Relaxed structures: RaCuB2O5

The amount of Al in RaCuB2O5 was varied, by putting it in place of one Cu atom in cells of 72 and 45 atoms. In each cell the atoms and the lattice relaxed.

Al substituting for Cu in RaCuB2O5 (C2), 12.5% Al, spin-polarized, relaxed in r2SCAN:
72
Lattice="-5.4856 0 -8.4151 7.4411 0 -8.4731 6.4634 -9.1782 -0.029" pbc="T T T"
O 7.027 -6.668 -15.911
O 3.877 -1.945 -15.729
B 6.127 -7.414 -15.226
B 2.911 -2.794 -15.201
O 4.943 -6.775 -14.792
Ra 4.665 -4.661 -12.653
Ra 1.384 -0.042 -12.626
O 6.56 -6.67 -11.581
O 3.341 -2.116 -11.629
B 2.417 -2.849 -10.964
B 5.645 -7.419 -10.921
O 5.854 -8.739 -10.688
O 2.63 -4.165 -10.696
Cu 1.222 -5.46 -10.555
Cu 7.686 -5.422 -10.584
O 1.222 -2.206 -10.555
Cu 4.454 -0.863 -10.615
O 9.517 -8.739 -10.48
O 4.452 -6.784 -10.493
Cu -2.01 -0.863 -10.495
O 3.036 -8.742 -10.391
O -0.186 -4.165 -10.414
O 6.278 -4.128 -10.423
B 9.726 -7.419 -10.247
B 6.487 -2.809 -10.172
B 3.25 -7.427 -10.119
B 0.027 -2.849 -10.146
O 8.811 -6.67 -9.587
O 2.309 -6.691 -9.482
O -0.896 -2.116 -9.481
O 5.561 -2.062 -9.525
Ra 13.828 -9.109 -8.519
Ra 1.061 -0.042 -8.485
Ra 4.192 -4.591 -8.445
O 2.846 -2.108 -7.361
O 6.151 -6.869 -7.304
O 5.029 -8.944 -7.151
B 5.079 -7.578 -6.937
B 1.93 -2.847 -6.697
O 11.835 -8.73 -6.557
O 8.636 -4.103 -6.617
O 2.124 -4.168 -6.465
Cu 7.216 -5.476 -6.363
O 7.185 -2.182 -6.439
O 3.965 -6.932 -6.348
Cu 0.714 -5.476 -6.332
O 0.745 -2.182 -6.257
Al -2.498 -0.913 -6.319
Cu 3.965 -0.857 -6.348
O 9.021 -8.73 -6.196
O 5.806 -4.168 -6.23
O -0.706 -4.103 -6.078
B 6 -2.847 -5.998
B 9.244 -7.414 -5.943
B -0.466 -2.794 -5.909
B 2.851 -7.578 -5.759
O 2.901 -8.944 -5.545
O 1.779 -6.869 -5.391
O -1.433 -1.945 -5.381
O 8.344 -6.668 -5.257
O 5.084 -2.108 -5.334
Ra 3.738 -4.591 -4.25
Ra 7.029 -9.109 -4.234
O 5.621 -6.691 -3.213
O 2.369 -2.062 -3.171
B 4.68 -7.427 -2.576
B 1.443 -2.809 -2.523
O 4.894 -8.742 -2.304
O 1.652 -4.128 -2.272
O 3.478 -6.784 -2.202
O 0.244 -2.173 -2.111
Ra 3.265 -4.661 -0.042

Al substituting for Cu in RaCuB2O5 (C2), 12.5% Al, spin-polarized, relaxed in PBEsol:
72
Lattice="-5.4135 0 -8.386 7.402 0 -8.482 6.4077 -9.1371 -0.048" pbc="T T T"
O 7.035 -6.637 -15.909
O 3.894 -1.948 -15.745
B 6.128 -7.377 -15.217
B 2.928 -2.787 -15.195
O 4.944 -6.735 -14.784
Ra 4.659 -4.65 -12.649
Ra 1.407 -0.043 -12.609
O 3.35 -2.104 -11.661
O 6.543 -6.641 -11.611
B 2.433 -2.833 -10.972
B 5.631 -7.382 -10.929
O 5.853 -8.704 -10.688
O 2.658 -4.151 -10.707
Cu 7.651 -5.399 -10.591
Cu 4.444 -0.859 -10.619
O 9.448 -8.704 -10.493
O 4.439 -6.745 -10.496
Cu 1.243 -5.436 -10.543
O 1.243 -2.19 -10.543
Cu -1.958 -0.859 -10.466
O 3.023 -8.712 -10.365
O -0.172 -4.151 -10.378
O 6.234 -4.119 -10.425
B 9.67 -7.382 -10.252
B 6.455 -2.797 -10.174
B 3.244 -7.39 -10.097
B 0.052 -2.833 -10.113
O 8.758 -6.641 -9.57
O 5.529 -2.055 -9.51
O 2.306 -6.662 -9.438
O -0.865 -2.104 -9.424
Ra 13.719 -9.079 -8.558
Ra 4.173 -4.576 -8.452
Ra 10.642 -4.65 -8.532
Ra 1.078 -0.043 -8.476
O 2.854 -2.098 -7.382
O 6.126 -6.812 -7.342
O 5.043 -8.905 -7.125
B 5.067 -7.531 -6.938
B 1.944 -2.83 -6.693
O 11.77 -8.698 -6.583
O 8.588 -4.1 -6.632
O 2.147 -4.155 -6.461
O 7.133 -2.164 -6.464
Cu 7.167 -5.442 -6.388
O 3.95 -6.886 -6.35
Cu 0.732 -5.442 -6.311
Al -2.458 -0.91 -6.301
Cu 3.95 -0.851 -6.35
O 8.945 -8.698 -6.212
O 5.752 -4.155 -6.238
O 0.766 -2.164 -6.235
O -0.689 -4.1 -6.067
B 9.173 -7.377 -5.964
B 5.955 -2.83 -6.006
B -0.443 -2.787 -5.89
B 2.832 -7.531 -5.761
O 2.856 -8.905 -5.574
O 1.773 -6.812 -5.357
O 8.266 -6.637 -5.272
O 5.045 -2.098 -5.317
O -1.408 -1.948 -5.34
Ra 6.996 -9.079 -4.237
Ra 3.726 -4.576 -4.247
O 5.593 -6.662 -3.261
O 2.37 -2.055 -3.189
B 4.655 -7.39 -2.602
B 1.444 -2.797 -2.525
O 4.876 -8.712 -2.334
O 1.665 -4.119 -2.274
O 3.46 -6.745 -2.203
O 0.249 -2.155 -2.109

Al substituting for Cu in RaCuB2O5 (C2), 20% Al, spin-polarized, relaxed in r2SCAN:
{"group": "C2", "cell": {"a": 17.428, "b": 9.16, "c": 8.201, "beta": 107.81}, "sites": [["Al", "2a", 0, 0.2994, 0], ["B", "4c", 0.0048, 0.0251, 0.1558], ["B", "4c", 0.0854, 0.5055, 0.2305], ["B", "4c", 0.1174, 0.5094, 0.5533], ["B", "4c", 0.1895, 0.0061, 0.6357], ["B", "4c", 0.218, 0.0071, 0.958], ["Cu", "4c", 0.1066, 0.7975, 0.3844], ["Cu", "4c", 0.2034, 0.2907, 0.7958], ["O", "2a", 0, 0.955, 0], ["O", "4c", 0.0065, 0.1744, 0.843], ["O", "4c", 0.0183, 0.9459, 0.2982], ["O", "4c", 0.0711, 0.6485, 0.2021], ["O", "4c", 0.0829, 0.4112, 0.096], ["O", "4c", 0.1009, 0.4384, 0.3911], ["O", "4c", 0.1151, 0.4277, 0.689], ["O", "4c", 0.1341, 0.6539, 0.5702], ["O", "4c", 0.1674, 0.149, 0.6147], ["O", "4c", 0.1987, 0.9254, 0.5044], ["O", "4c", 0.2034, 0.9368, 0.797], ["O", "4c", 0.2091, 0.9271, 0.0902], ["O", "4c", 0.2398, 0.1497, 0.9788], ["Ra", "2b", 0, 0.2053, 0.5], ["Ra", "4c", 0.0975, 0.7098, 0.8831], ["Ra", "4c", 0.2028, 0.1883, 0.3024]]}

Al substituting for Cu in RaCuB2O5 (C2), 20% Al, spin-polarized, relaxed in PBEsol:
{"group": "C2", "cell": {"a": 17.351, "b": 9.128, "c": 8.162, "beta": 108.1}, "sites": [["Al", "2a", 0, 0.2994, 0], ["B", "4c", 0.0055, 0.0234, 0.1571], ["B", "4c", 0.0855, 0.5057, 0.2308], ["B", "4c", 0.1169, 0.5087, 0.5553], ["B", "4c", 0.1887, 0.0062, 0.6355], ["B", "4c", 0.2176, 0.0076, 0.9596], ["Cu", "4c", 0.1057, 0.7963, 0.3861], ["Cu", "4c", 0.2032, 0.2913, 0.7961], ["O", "2a", 0, 0.9528, 0], ["O", "4c", 0.003, 0.1741, 0.8387], ["O", "4c", 0.0172, 0.9431, 0.3003], ["O", "4c", 0.0702, 0.6498, 0.2021], ["O", "4c", 0.0841, 0.412, 0.0949], ["O", "4c", 0.1012, 0.4376, 0.3922], ["O", "4c", 0.1133, 0.4276, 0.6919], ["O", "4c", 0.1342, 0.6543, 0.573], ["O", "4c", 0.1669, 0.1502, 0.6129], ["O", "4c", 0.1978, 0.9251, 0.5028], ["O", "4c", 0.2029, 0.9365, 0.7978], ["O", "4c", 0.208, 0.9277, 0.0928], ["O", "4c", 0.2396, 0.1511, 0.9816], ["Ra", "2b", 0, 0.2049, 0.5], ["Ra", "4c", 0.0979, 0.7108, 0.885], ["Ra", "4c", 0.2033, 0.1894, 0.3038]]}
